Relaxed point defects in HgCN2 (P21/c)

Each is one defect in a periodic cell, named by the atoms that it adds and removes. Nearby atoms may have rearranged, and its site needn't be the most stable one. Unless it was free, the lattice is the bulk crystal's, which may come from another functional.

One N vacancy (C16Hg16N31, charge +1), loosely relaxed in r2SCAN+rVV10:
63
Lattice="2.8546 -6.9971 6.3366 -2.8546 -6.9971 -6.3366 10.9728 0 0.2978" pbc="T T T"
N 3.119 -7.969 -4.997
N 8.58 -7.93 -4.752
C -1.191 -7.961 -4.593
Hg 2.024 -6.181 -4.648
C 4.305 -7.97 -4.497
Hg 7.495 -6.148 -4.374
N -0.062 -7.963 -4.214
N 5.425 -7.959 -4.092
N 2.715 -6.013 -2.02
N 1.805 -9.555 -1.826
N 8.191 -5.99 -1.797
N 7.302 -9.56 -1.688
N 1.85 -2.521 -1.746
Hg 0.659 -7.806 -1.599
C 3.846 -6.035 -1.626
Hg 0.672 -11.316 -1.516
C 9.336 -5.99 -1.455
Hg 0.776 -4.312 -1.51
Hg 6.179 -11.318 -1.364
Hg 6.113 -7.833 -1.442
C 2.988 -9.553 -1.325
N -0.431 -6.017 -1.334
Hg 6.379 -4.302 -1.303
C 3.067 -2.559 -1.344
C 7.743 -2.425 -1.295
N 5.033 -6.055 -1.16
C 8.468 -9.558 -1.146
N 8.898 -2.454 -1.055
N 4.216 -2.626 -1.02
N 4.106 -9.565 -0.909
N 9.573 -9.567 -0.698
N 1.387 -11.434 1.077
N 1.367 -4.458 1.136
N 6.842 -4.429 1.088
N 6.947 -11.41 1.311
C 2.512 -11.452 1.476
N 6.045 -7.971 1.495
C 2.501 -4.485 1.508
C 7.981 -4.441 1.464
N 11.498 -7.952 1.57
Hg 4.849 -9.704 1.668
Hg 4.888 -6.206 1.721
Hg 4.789 -2.708 1.659
C 8.032 -11.405 1.794
Hg 10.328 -9.671 1.806
C 1.698 -7.96 1.793
Hg 10.367 -6.183 1.846
Hg 10.277 -2.66 1.787
N 9.17 -4.44 1.907
N 3.7 -11.458 1.958
C 7.197 -7.964 2.049
N 3.701 -4.488 1.958
N 2.808 -7.958 2.227
N 9.204 -11.395 2.348
N 8.305 -7.937 2.502
N 5.57 -6.114 4.347
N 11.011 -6.11 4.448
C 6.696 -6.067 4.743
Hg 3.533 -7.783 4.793
Hg 9.064 -7.863 4.933
C 12.131 -6.078 4.864
N 2.336 -6.06 5.066
N 7.888 -6.055 5.212

One N vacancy (C16Hg16N31, charge -2, atomic moments summing to 0.7 μB), loosely relaxed in r2SCAN+rVV10:
63
Lattice="2.8546 -6.9971 6.3366 -2.8546 -6.9971 -6.3366 10.9728 0 0.2978" pbc="T T T"
N 3.204 -7.995 -4.936
N 8.648 -7.955 -4.683
Hg 2.095 -6.203 -4.66
C 4.386 -7.977 -4.456
C -1.13 -7.894 -4.524
Hg 7.515 -6.164 -4.488
N 5.51 -7.943 -4.054
N -0.008 -7.798 -4.135
N 2.593 -6.124 -2.015
N 8.14 -6.118 -1.885
C 9.105 -2.803 -1.862
N 1.778 -9.555 -1.762
N 1.751 -2.549 -1.836
N 7.184 -9.546 -1.567
C 8.46 -9.569 -1.46
Hg 0.555 -7.858 -1.456
C 3.704 -6.143 -1.546
Hg 0.738 -4.401 -1.536
Hg 0.647 -11.308 -1.401
N 9.648 -9.619 -1.44
Hg 6.072 -7.776 -1.378
C 9.248 -6.087 -1.444
Hg 6.133 -11.368 -1.277
C 2.965 -9.562 -1.285
Hg 6.108 -4.047 -1.197
C 2.837 -2.413 -1.165
N 4.851 -6.117 -1.014
N 4.09 -9.598 -0.895
N 10.415 -6.062 -0.915
N 9.525 -2.611 -0.783
N 3.866 -2.26 -0.592
N 1.394 -4.395 1.039
N 1.426 -11.47 1.088
N 6.894 -11.383 1.346
N 6.861 -4.43 1.391
C 2.549 -11.49 1.485
N 5.917 -7.931 1.517
C 7.196 -7.897 1.519
N 8.385 -7.867 1.469
C 2.492 -4.407 1.507
C 8.074 -11.374 1.576
N 11.476 -8.031 1.631
Hg 4.834 -9.703 1.732
C 1.699 -7.928 1.746
C 8.012 -4.449 1.712
N 9.323 -11.347 1.777
Hg 4.822 -6.157 1.781
Hg 4.819 -2.665 1.753
Hg 10.306 -6.288 1.873
Hg 10.358 -2.708 1.871
N 3.73 -11.488 1.98
N 2.836 -7.888 2.13
N 9.226 -4.471 2.105
N 3.646 -4.416 2.056
Hg 10.336 -9.722 2.879
N 5.455 -6.046 4.396
N 10.994 -5.928 4.487
Hg 8.861 -8.063 4.593
Hg 3.434 -7.802 4.684
C 6.587 -6.019 4.8
C 12.109 -5.991 4.898
N 2.318 -6.062 5.089
N 7.774 -6.072 5.25

One Hg vacancy (C16Hg15N32, charge -2), loosely relaxed in r2SCAN+rVV10:
63
Lattice="2.8546 -6.9971 6.3366 -2.8546 -6.9971 -6.3366 10.9728 0 0.2978" pbc="T T T"
N -2.153 -8.107 -5.259
N 3.109 -7.947 -4.958
C -1.065 -8.064 -4.652
Hg 1.979 -6.178 -4.627
C 4.264 -8.037 -4.4
N 0.028 -7.955 -4.122
N 5.354 -8.137 -3.936
N 2.678 -6.085 -2.031
N 1.852 -9.538 -1.849
N 1.812 -2.536 -1.843
N 7.341 -9.531 -1.693
Hg 0.636 -7.807 -1.646
C 3.8 -6.074 -1.621
N 8.113 -6.075 -1.59
Hg 0.669 -4.299 -1.555
N 7.311 -2.528 -1.616
Hg 0.7 -11.288 -1.493
Hg 6.153 -7.8 -1.511
Hg 6.186 -4.346 -1.5
C 3.001 -2.563 -1.376
Hg 6.223 -11.308 -1.322
C 3.021 -9.557 -1.33
C 9.268 -6.049 -1.31
C 8.523 -9.53 -1.21
N -0.475 -6.042 -1.243
C 8.511 -2.543 -1.191
N 4.979 -6.067 -1.133
N 4.13 -2.594 -0.989
N 4.132 -9.6 -0.896
N 9.645 -9.558 -0.804
N 9.65 -2.582 -0.836
N 1.41 -11.21 0.989
N 1.365 -4.58 1.036
N 6.749 -11.375 1.181
N 6.85 -4.394 1.31
N 5.998 -7.928 1.416
C 2.482 -4.539 1.449
C 2.496 -11.349 1.452
N 11.419 -8.006 1.586
Hg 4.719 -2.659 1.632
C 7.841 -11.305 1.717
Hg 4.866 -9.709 1.675
C 1.654 -7.989 1.718
Hg 4.855 -6.186 1.702
C 7.986 -4.405 1.676
Hg 10.253 -9.756 1.849
Hg 10.329 -2.627 1.798
C 7.17 -7.863 1.922
Hg 10.333 -6.19 1.879
N 3.664 -4.479 1.934
N 3.653 -11.444 2.004
N 2.79 -7.95 2.082
N 9.192 -4.407 2.109
N 8.94 -11.305 2.311
N 8.278 -7.784 2.354
N 5.543 -6.083 4.341
N 11.003 -6.056 4.483
C 6.67 -6.053 4.735
C 12.146 -6.022 4.846
Hg 3.493 -7.793 4.896
Hg 8.993 -7.805 4.947
N 2.37 -6.008 4.958
N 7.854 -6.04 5.212

One Hg vacancy (C16Hg15N32, charge -1, atomic moments summing to 0.8 μB), loosely relaxed in r2SCAN+rVV10:
63
Lattice="2.8546 -6.9971 6.3366 -2.8546 -6.9971 -6.3366 10.9728 0 0.2978" pbc="T T T"
N -2.192 -8.066 -5.217
N 3.091 -7.957 -4.945
C -1.098 -8.057 -4.62
Hg 1.971 -6.192 -4.625
C 4.251 -8.045 -4.395
N -0.003 -7.978 -4.092
N 5.344 -8.149 -3.939
N 2.689 -6.082 -2.044
N 1.849 -9.538 -1.835
N 1.799 -2.527 -1.825
N 7.341 -9.543 -1.713
Hg 0.639 -7.81 -1.614
C 3.812 -6.065 -1.636
N 8.121 -6.08 -1.577
N 7.307 -2.53 -1.641
Hg 0.695 -11.29 -1.49
Hg 6.157 -7.797 -1.525
Hg 0.673 -4.302 -1.539
Hg 6.191 -4.335 -1.453
Hg 6.212 -11.307 -1.364
C 2.99 -2.544 -1.359
C 3.02 -9.55 -1.318
C 9.277 -6.06 -1.302
C 8.512 -9.544 -1.198
N -0.463 -6.051 -1.233
C 8.502 -2.546 -1.192
N 4.992 -6.064 -1.149
N 4.119 -2.572 -0.97
N 4.131 -9.587 -0.885
N 9.625 -9.564 -0.767
N 9.636 -2.583 -0.822
N 1.414 -11.204 1.006
N 1.36 -4.564 1.046
N 6.776 -11.348 1.178
N 6.848 -4.387 1.232
N 6.005 -7.93 1.404
C 2.505 -11.345 1.455
C 2.48 -4.535 1.454
N 11.441 -8.01 1.601
C 7.978 -4.406 1.622
Hg 4.727 -2.674 1.64
C 7.87 -11.311 1.708
Hg 4.863 -9.695 1.675
Hg 4.858 -6.195 1.698
Hg 10.278 -9.764 1.845
C 1.663 -7.996 1.761
Hg 10.301 -2.622 1.791
C 7.18 -7.867 1.909
Hg 10.343 -6.187 1.882
N 3.664 -4.489 1.936
N 3.671 -11.442 1.989
N 9.172 -4.407 2.083
N 2.793 -7.962 2.151
N 8.977 -11.343 2.286
N 8.29 -7.791 2.337
N 5.558 -6.071 4.306
N 11.014 -6.052 4.446
C 6.68 -6.042 4.712
Hg 3.481 -7.791 4.844
C 12.15 -6.025 4.829
Hg 8.985 -7.805 4.935
N 2.365 -6.016 4.975
N 7.86 -6.031 5.205

One interstitial N atom (C16Hg16N33, charge +1), loosely relaxed in r2SCAN+rVV10:
65
Lattice="2.8546 -6.9971 6.3366 -2.8546 -6.9971 -6.3366 10.9728 0 0.2978" pbc="T T T"
N 3.147 -7.971 -5.005
Hg 1.984 -6.209 -4.679
C 4.318 -7.973 -4.48
C -1.118 -7.957 -4.409
Hg 7.496 -6.222 -4.356
N 0.075 -7.938 -4.29
N 8.595 -7.974 -4.195
N 5.427 -7.972 -4.039
N 2.526 -6.122 -2.072
N 1.744 -9.489 -1.855
N 1.885 -2.566 -1.901
C 3.643 -6.163 -1.654
N 7.07 -2.687 -1.655
Hg 0.605 -11.222 -1.561
N 7.254 -9.6 -1.617
Hg 0.562 -7.756 -1.622
N 8.029 -6.062 -1.631
Hg 0.705 -4.298 -1.565
Hg 5.922 -4.446 -1.468
C 2.926 -9.529 -1.363
Hg 6.032 -7.894 -1.448
C 9.188 -5.995 -1.359
N 8.268 -2.957 -1.389
C 3.051 -2.606 -1.38
Hg 6.137 -11.344 -1.323
N -0.551 -5.972 -1.305
N 4.822 -6.183 -1.167
C 8.439 -9.554 -1.141
N 4.047 -9.591 -0.958
N 4.157 -2.627 -0.929
C 9.202 -2.177 -0.94
N 9.568 -9.515 -0.761
N 10.182 -1.896 -0.33
N 1.34 -11.453 1.071
N 1.35 -4.415 1.06
N 6.84 -11.475 1.203
N 6.823 -4.412 1.188
N 5.948 -7.966 1.384
C 2.468 -11.467 1.459
C 2.478 -4.461 1.454
C 7.971 -11.498 1.579
Hg 4.77 -9.698 1.615
N 11.434 -7.976 1.583
Hg 4.842 -6.197 1.629
C 7.95 -4.451 1.578
Hg 4.796 -2.696 1.642
Hg 10.255 -9.711 1.714
C 1.622 -7.987 1.828
Hg 10.304 -6.223 1.841
N 3.661 -11.469 1.929
C 7.121 -7.973 1.901
N 3.668 -4.483 1.926
N 9.167 -11.487 2.037
N 9.145 -4.489 2.04
Hg 10.343 -2.761 2.079
N 2.729 -7.985 2.274
N 8.234 -7.972 2.334
N 5.501 -6.11 4.279
N 11.042 -6.281 4.548
Hg 3.743 -7.654 4.625
C 6.619 -6.071 4.701
Hg 8.928 -7.821 4.924
C 12.174 -6.123 4.906
N 2.391 -5.997 5.05
N 7.796 -6.044 5.18

One interstitial N atom (C16Hg16N33, charge +3), loosely relaxed in r2SCAN+rVV10:
65
Lattice="2.8546 -6.9971 6.3366 -2.8546 -6.9971 -6.3366 10.9728 0 0.2978" pbc="T T T"
N 5.713 -8.078 -5.101
N 3.264 -7.963 -4.949
Hg 2.063 -5.971 -4.601
C -0.852 -7.748 -4.406
N 0.351 -7.67 -4.433
Hg 7.675 -6.143 -4.15
N 8.868 -7.863 -4.047
N 2.646 -6.032 -2.205
N 1.776 -9.492 -1.952
C 3.818 -6.091 -1.962
N 5.071 -6.151 -1.767
N 7.064 -2.618 -1.833
N 7.303 -9.666 -1.675
Hg 6.102 -7.964 -1.669
Hg 0.726 -4.238 -1.558
N 1.845 -2.455 -1.633
Hg 0.634 -11.258 -1.482
C 2.978 -9.51 -1.482
Hg 0.665 -7.739 -1.546
N 8.129 -5.934 -1.466
N -0.42 -5.958 -1.285
C 9.303 -5.939 -1.251
Hg 6.234 -11.453 -1.245
C 8.487 -9.552 -1.171
C 8.028 -2.331 -1.205
N 4.1 -9.544 -1.084
C 3.012 -2.514 -1.136
N 9.608 -9.481 -0.782
N 4.139 -2.585 -0.72
N 9.214 -2.175 -0.704
Hg 6.144 -4.803 -0.564
N 9.464 -1.574 0.426
N 1.334 -11.433 1.009
N 1.328 -4.468 1.122
N 6.907 -11.728 1.218
N 5.933 -7.9 1.244
N 7.005 -3.957 1.19
C 7.278 -1.097 1.163
C 2.429 -11.314 1.479
Hg 4.711 -9.579 1.528
C 8.036 -11.641 1.616
N 11.435 -7.988 1.593
C 2.447 -4.521 1.55
C 8.125 -4.232 1.576
Hg 10.282 -9.738 1.725
C 1.633 -7.953 1.819
C 7.078 -7.927 1.811
Hg 4.747 -6.248 1.775
Hg 4.619 -2.604 1.816
Hg 10.312 -6.24 1.94
N 9.225 -11.519 2.041
N 3.57 -11.23 2.043
N 3.618 -4.53 2.042
N 9.264 -4.411 2.052
Hg 10.816 -2.815 2.173
N 2.741 -7.89 2.259
N 8.183 -7.944 2.27
N 5.502 -5.893 4.26
N 10.999 -6.201 4.532
Hg 8.405 -7.927 4.588
Hg 3.579 -7.692 4.832
C 6.566 -5.911 4.798
C 12.131 -6.101 4.911
N 2.342 -6.026 5.098
N 7.706 -6.028 5.392

One interstitial N atom (C16Hg16N33, charge -1), loosely relaxed in r2SCAN+rVV10:
65
Lattice="2.8546 -6.9971 6.3366 -2.8546 -6.9971 -6.3366 10.9728 0 0.2978" pbc="T T T"
N 3.177 -7.971 -4.913
Hg 2.013 -6.217 -4.629
Hg 7.507 -6.261 -4.475
C -1.108 -7.953 -4.374
C 4.334 -7.964 -4.373
N 8.631 -8.002 -4.336
N 0.067 -7.914 -4.137
N 5.439 -7.942 -3.919
N 8.393 -2.782 -2.082
N 2.59 -6.089 -1.993
N 1.824 -2.529 -1.888
N 1.809 -9.471 -1.781
N 8.069 -6.096 -1.735
Hg 0.601 -7.73 -1.57
C 3.708 -6.076 -1.571
Hg 0.693 -11.232 -1.511
N 7.231 -9.535 -1.497
Hg 0.656 -4.265 -1.513
Hg 6.001 -4.285 -1.518
Hg 6.061 -7.79 -1.373
C 9.205 -6.008 -1.384
C 2.999 -9.513 -1.322
C 2.955 -2.522 -1.287
Hg 6.169 -11.342 -1.249
C 8.472 -9.494 -1.214
N -0.562 -5.962 -1.246
N 4.884 -6.048 -1.077
C 9.092 -2.507 -1.086
N 9.644 -9.467 -0.991
N 4.127 -9.575 -0.938
N 4.032 -2.516 -0.779
N 9.984 -2.275 -0.302
N 1.34 -11.504 1.059
N 1.35 -4.386 1.077
N 6.843 -4.415 1.178
N 6.744 -11.461 1.386
N 5.844 -7.945 1.433
C 2.458 -11.508 1.474
C 7.933 -11.549 1.515
N 11.43 -7.935 1.51
C 2.465 -4.419 1.499
N 9.191 -11.571 1.631
Hg 4.734 -9.716 1.681
Hg 10.212 -9.702 1.654
C 7.086 -7.931 1.741
Hg 4.782 -6.173 1.745
C 7.93 -4.469 1.671
Hg 4.818 -2.691 1.669
C 1.614 -7.963 1.753
Hg 10.26 -6.225 1.908
N 3.639 -11.5 1.967
N 8.251 -7.909 1.98
N 3.642 -4.438 2.002
Hg 10.302 -2.773 2.041
N 2.722 -7.972 2.2
N 9.072 -4.514 2.252
N 9.876 -9.609 4.102
N 5.564 -6.006 4.334
N 11.043 -5.975 4.517
Hg 3.533 -7.752 4.698
Hg 8.963 -7.866 4.818
C 6.68 -6.039 4.758
C 12.184 -5.974 4.872
N 2.414 -5.985 5.002
N 7.857 -6.087 5.258

One interstitial N atom (C16Hg16N33, charge -3), loosely relaxed in r2SCAN+rVV10:
65
Lattice="2.8546 -6.9971 6.3366 -2.8546 -6.9971 -6.3366 10.9728 0 0.2978" pbc="T T T"
N 3.213 -8.004 -4.868
N 8.615 -8.03 -4.711
C -1.161 -8.008 -4.575
Hg 2.076 -6.194 -4.608
Hg 7.491 -6.266 -4.425
C 4.36 -7.992 -4.306
N -0.032 -7.942 -4.19
N 5.455 -7.954 -3.83
Hg 6.26 -10.864 -2.274
N 2.649 -5.984 -1.975
N 8.176 -6.047 -1.894
N 1.859 -9.467 -1.724
N 1.81 -2.515 -1.739
N 9.717 -2.297 -1.749
Hg 0.698 -7.722 -1.561
C 3.793 -5.935 -1.596
Hg 0.716 -11.24 -1.523
C 9.293 -6.019 -1.473
Hg 0.677 -4.282 -1.445
C 3.062 -9.534 -1.303
N -0.505 -6.015 -1.275
C 3.005 -2.52 -1.282
N 7.219 -9.38 -1.153
Hg 6.094 -7.611 -1.199
N 4.98 -5.856 -1.182
C 8.486 -9.41 -1.079
N 4.198 -9.64 -0.956
N 9.675 -9.478 -0.961
Hg 6.413 -4.023 -0.912
N 4.13 -2.533 -0.892
N 8.666 -3.848 0.56
N 1.334 -11.521 1.101
N 1.383 -4.581 1.121
N 6.614 -4.589 1.221
Hg 10.215 -2.706 1.231
C 2.444 -11.523 1.541
N 11.489 -7.861 1.521
C 7.929 -4.487 1.46
N 5.921 -8.103 1.599
C 1.742 -7.776 1.588
C 2.477 -4.475 1.596
N 6.806 -11.487 1.663
Hg 4.728 -9.777 1.702
Hg 10.368 -9.694 1.683
Hg 4.833 -2.714 1.723
C 7.99 -11.502 1.796
C 7.166 -8.249 1.817
N 2.896 -7.691 1.877
N 9.256 -11.492 1.959
N 8.343 -8.298 1.991
Hg 10.139 -6.259 2.029
Hg 5.18 -6.077 1.992
N 3.608 -11.518 2.057
N 3.618 -4.398 2.157
N 8.424 -5.177 2.606
N 10.115 -9.278 4.35
C 11.384 -9.24 4.525
N 5.489 -6.003 4.474
Hg 3.534 -7.726 4.657
N 10.984 -5.883 4.732
Hg 8.954 -7.619 4.886
C 6.596 -6.064 4.963
C 12.143 -5.937 5
N 2.399 -5.987 5.053
N 7.726 -6.058 5.507

One interstitial N atom (C16Hg16N33, charge +2, atomic moments summing to 0.7 μB), loosely relaxed in r2SCAN+rVV10:
65
Lattice="2.8546 -6.9971 6.3366 -2.8546 -6.9971 -6.3366 10.9728 0 0.2978" pbc="T T T"
C 4.409 -8.083 -5.096
N 5.655 -8.157 -5.038
N 3.219 -7.944 -4.891
Hg 2.085 -6.061 -4.631
C -0.905 -7.81 -4.322
N 0.297 -7.764 -4.306
Hg 7.647 -6.18 -4.184
N 8.809 -7.894 -3.994
N 2.608 -6.009 -2.121
N 1.771 -9.491 -1.872
C 3.788 -6.081 -1.92
N 5.047 -6.133 -1.773
N 7.015 -2.642 -1.715
N 1.796 -2.441 -1.701
N 7.279 -9.637 -1.642
Hg 6.078 -7.928 -1.643
Hg 0.705 -4.23 -1.552
Hg 0.632 -11.237 -1.492
Hg 0.651 -7.733 -1.535
N 8.12 -5.921 -1.472
C 2.974 -9.515 -1.419
Hg 6.2 -11.425 -1.258
N -0.433 -5.95 -1.272
C 9.292 -5.928 -1.248
C 2.973 -2.496 -1.206
C 8.054 -2.333 -1.182
C 8.463 -9.528 -1.148
N 4.106 -9.549 -1.046
N 9.585 -9.457 -0.761
N 4.096 -2.563 -0.798
Hg 6.152 -4.672 -0.678
N 9.211 -2.106 -0.747
N 9.489 -1.537 0.454
N 1.381 -11.482 1.052
N 1.351 -4.448 1.106
N 6.914 -11.575 1.232
N 5.946 -7.901 1.228
N 6.953 -4.11 1.255
C 2.495 -11.396 1.477
C 2.478 -4.487 1.509
C 8.052 -11.573 1.608
Hg 4.768 -9.617 1.551
N 11.464 -7.996 1.618
C 8.099 -4.299 1.599
Hg 4.786 -6.231 1.724
Hg 10.323 -9.743 1.751
C 1.673 -7.959 1.813
C 7.107 -7.912 1.766
Hg 4.712 -2.629 1.778
Hg 10.326 -6.261 1.93
N 9.249 -11.519 2.03
N 3.663 -11.33 1.994
N 3.66 -4.502 1.978
N 9.26 -4.442 2.045
N 2.792 -7.895 2.223
N 8.217 -7.92 2.206
Hg 10.752 -2.836 2.158
N 5.478 -5.938 4.205
N 10.994 -6.114 4.517
Hg 8.538 -7.912 4.607
C 6.564 -5.95 4.699
Hg 3.535 -7.686 4.799
C 12.124 -6.04 4.902
N 2.34 -5.988 5.08
N 7.715 -6.05 5.26

One interstitial N atom (C16Hg16N33, charge -2, atomic moments summing to 0.8 μB), loosely relaxed in r2SCAN+rVV10:
65
Lattice="2.8546 -6.9971 6.3366 -2.8546 -6.9971 -6.3366 10.9728 0 0.2978" pbc="T T T"
N 3.147 -7.956 -4.821
N 8.53 -7.991 -4.736
C -1.238 -8.016 -4.61
Hg 2.07 -6.127 -4.614
Hg 7.455 -6.213 -4.424
C 4.314 -7.998 -4.303
N -0.107 -7.968 -4.239
N 5.428 -8.024 -3.871
Hg 6.234 -10.947 -2.221
N 8.183 -6.074 -1.9
N 2.693 -5.999 -1.908
N 1.844 -2.511 -1.75
N 7.283 -2.313 -1.838
N 1.857 -9.493 -1.733
C 8.549 -2.269 -1.692
Hg 0.71 -7.751 -1.609
C 3.838 -5.953 -1.553
N 9.739 -2.309 -1.615
Hg 0.712 -11.252 -1.507
C 9.321 -6.041 -1.538
Hg 0.704 -4.276 -1.518
N -0.453 -6.024 -1.406
C 3.064 -9.547 -1.325
C 3.034 -2.544 -1.285
Hg 6.131 -7.682 -1.219
N 7.219 -9.465 -1.117
N 5.039 -5.909 -1.15
Hg 6.339 -4.132 -1.091
N 4.204 -9.642 -0.984
C 8.488 -9.473 -1.049
N 9.678 -9.503 -0.923
N 4.154 -2.589 -0.881
N 8.856 -4.108 0.589
N 1.337 -11.503 1.118
N 1.335 -4.493 1.13
N 6.663 -4.464 1.202
Hg 10.148 -2.637 1.223
C 2.458 -11.481 1.526
N 11.488 -7.864 1.482
C 7.93 -4.54 1.477
N 5.939 -7.98 1.551
C 1.728 -7.785 1.598
C 2.447 -4.439 1.569
Hg 4.741 -9.681 1.656
Hg 10.361 -9.66 1.714
Hg 4.747 -2.643 1.713
N 6.785 -11.421 1.772
C 7.97 -11.437 1.875
C 7.155 -8.155 1.898
N 2.87 -7.7 1.925
Hg 5.098 -6.02 1.943
N 3.638 -11.446 2.01
N 9.24 -11.435 2.026
Hg 10.173 -6.257 1.984
N 3.612 -4.383 2.09
N 8.301 -8.275 2.196
N 8.419 -5.224 2.597
N 5.515 -5.998 4.439
N 11.029 -5.953 4.563
Hg 3.581 -7.715 4.662
Hg 8.949 -7.639 4.931
C 6.617 -6.048 4.936
C 12.169 -5.972 4.911
N 2.398 -5.998 5.05
N 7.752 -6.026 5.476

One interstitial Hg atom (C16Hg17N32, charge +2), loosely relaxed in r2SCAN+rVV10:
65
Lattice="2.8546 -6.9971 6.3366 -2.8546 -6.9971 -6.3366 10.9728 0 0.2978" pbc="T T T"
N 3.109 -8.019 -4.95
Hg 1.962 -6.279 -4.766
N 8.489 -7.898 -4.703
C -1.264 -7.959 -4.612
C 4.25 -8.009 -4.38
Hg 7.352 -6.159 -4.447
N -0.112 -8.028 -4.31
N 5.351 -7.993 -3.917
N 2.804 -5.986 -2.089
Hg 0.872 -7.79 -1.854
N -0.132 -5.938 -1.944
N 1.936 -9.574 -1.782
N 7.316 -9.542 -1.715
C 9.61 -5.957 -1.666
N 7.385 -2.576 -1.684
C 3.892 -6.009 -1.608
N 8.385 -6.045 -1.642
Hg 0.936 -4.186 -1.585
N 1.904 -2.358 -1.574
Hg 5.983 -7.896 -1.545
Hg 0.718 -11.24 -1.423
Hg 6.191 -4.298 -1.352
Hg 6.255 -11.325 -1.331
C 3.101 -9.54 -1.266
C 8.514 -9.465 -1.272
C 3.137 -2.4 -1.282
C 8.578 -2.613 -1.208
N 5.052 -6.052 -1.05
N 4.303 -2.495 -1.033
N 9.641 -9.362 -0.878
N 4.211 -9.518 -0.82
N 9.7 -2.675 -0.808
Hg 8.231 -6.998 0.23
N 1.27 -4.465 0.975
N 1.18 -11.49 1.189
N 6.757 -11.301 1.261
N 6.813 -4.614 1.33
C 2.346 -11.581 1.438
C 2.379 -4.441 1.42
N 11.404 -7.932 1.506
Hg 4.764 -2.737 1.579
N 3.579 -11.621 1.73
C 7.879 -11.368 1.66
Hg 4.546 -9.793 1.736
C 7.941 -4.517 1.723
Hg 10.264 -9.684 1.807
C 1.592 -7.973 1.765
Hg 10.201 -2.656 1.785
N 3.545 -4.405 1.936
Hg 4.612 -6.191 2.005
Hg 10.471 -6.092 1.996
N 9.072 -11.409 2.135
N 5.612 -8.04 2.097
C 6.843 -8.025 2.124
N 8.069 -7.944 2.105
N 2.681 -7.992 2.246
N 9.139 -4.443 2.165
N 11.105 -5.991 4.37
N 5.597 -5.949 4.463
C 6.747 -6.021 4.766
C 12.205 -5.973 4.833
Hg 9.101 -7.828 4.9
Hg 3.524 -7.7 4.921
N 2.373 -5.96 5.105
N 7.968 -6.085 5.158

One interstitial Hg atom (C16Hg17N32, charge +1, atomic moments summing to 0.8 μB), loosely relaxed in r2SCAN+rVV10:
65
Lattice="2.8546 -6.9971 6.3366 -2.8546 -6.9971 -6.3366 10.9728 0 0.2978" pbc="T T T"
N 3.13 -7.99 -4.827
N 8.552 -7.923 -4.842
C -1.225 -7.951 -4.673
Hg 1.95 -6.251 -4.654
Hg 7.417 -6.158 -4.538
N -0.095 -7.978 -4.296
C 4.289 -7.961 -4.3
N 5.405 -7.922 -3.869
N 8.373 -5.822 -2.168
N 2.783 -5.992 -2.064
C 9.537 -5.85 -1.863
N 1.869 -9.509 -1.802
N 7.313 -9.582 -1.738
Hg 0.741 -7.763 -1.716
N -0.255 -5.929 -1.729
N 1.918 -2.409 -1.65
C 3.881 -5.999 -1.602
Hg 0.862 -4.201 -1.555
N 7.363 -2.55 -1.635
Hg 0.689 -11.248 -1.515
Hg 6.068 -7.863 -1.472
Hg 6.203 -11.323 -1.333
C 8.513 -9.575 -1.291
C 3.05 -9.483 -1.316
Hg 6.221 -4.303 -1.349
C 8.558 -2.571 -1.176
C 3.109 -2.452 -1.209
N 5.041 -6.028 -1.046
N 4.17 -9.477 -0.898
N 9.643 -9.543 -0.904
N 9.689 -2.599 -0.795
N 4.241 -2.536 -0.835
Hg 8.229 -6.991 0.227
N 1.243 -11.443 0.991
N 1.313 -4.505 1.052
N 6.767 -11.385 1.248
C 2.375 -11.528 1.364
N 6.813 -4.441 1.357
N 11.416 -7.952 1.498
C 2.433 -4.499 1.47
C 7.898 -11.411 1.629
Hg 4.619 -9.783 1.708
C 7.943 -4.406 1.745
Hg 4.792 -2.734 1.673
N 3.567 -11.571 1.804
Hg 10.237 -9.675 1.802
C 1.602 -7.982 1.757
Hg 10.252 -2.653 1.786
N 5.738 -8.053 1.883
Hg 4.742 -6.222 1.872
Hg 10.389 -6.121 1.925
N 3.613 -4.473 1.957
N 9.093 -11.43 2.089
N 2.7 -7.989 2.22
N 9.143 -4.399 2.192
C 6.919 -8.132 2.316
N 8.082 -8.159 2.622
N 11.051 -6.058 4.321
N 5.577 -6.006 4.452
Hg 3.53 -7.731 4.81
C 6.706 -6.032 4.829
C 12.166 -6.02 4.753
Hg 9.04 -7.825 4.991
N 2.351 -5.991 4.985
N 7.902 -6.059 5.295
